Relaxed structures from a DFT study of the gas-phase reaction MoCl5 + SiH3NHSiH3 → Mo(N(SiH3)2)Cl4 + HCl; second reactant: a molecular model of an imide bridge, surface modeled: silicon nitride

They can include metastable forms and fragments. Learned potentials proposed many of the starting structures.

A free molecule (4 Cl, 6 H, 1 Mo, 1 N and 2 Si atoms, doublet), relaxed in ωB97X-D3(BJ):
14
pbc="F F F"
Mo -1.485 0.364 -0.508
Cl -0.908 2.37 -1.494
Cl -2.717 1.564 0.955
Cl -2.476 -1.54 0.342
Cl -1.994 -0.415 -2.564
Si 0.764 -1.733 -0.018
H 0.405 -2.384 1.257
H 0.171 -2.392 -1.194
H 2.235 -1.615 -0.163
N 0.189 -0.045 0.062
Si 1.246 1.241 0.704
H 2.141 0.542 1.659
H 0.422 2.246 1.396
H 2.007 1.795 -0.434

The reactants' complex (5 Cl, 7 H, 1 Mo, 1 N and 2 Si atoms, doublet), relaxed in ωB97X-D3(BJ):
16
pbc="F F F"
Mo -0.638 -1.145 -1.337
Cl -1.171 0.631 -2.69
Cl -1.644 -2.564 -2.736
Cl 1.464 -1.185 -2.215
Cl -0.014 -2.896 0.035
Cl -2.338 -0.69 0.088
Si 1.256 -0.328 1.406
H 0.262 -0.979 2.275
H 2.326 -1.212 0.913
H 1.857 0.826 2.129
N 0.393 0.396 0.006
H 1.103 0.746 -0.637
Si -0.564 1.816 0.56
H 0.408 2.937 0.608
H -1.681 2.15 -0.336
H -1.02 1.498 1.931
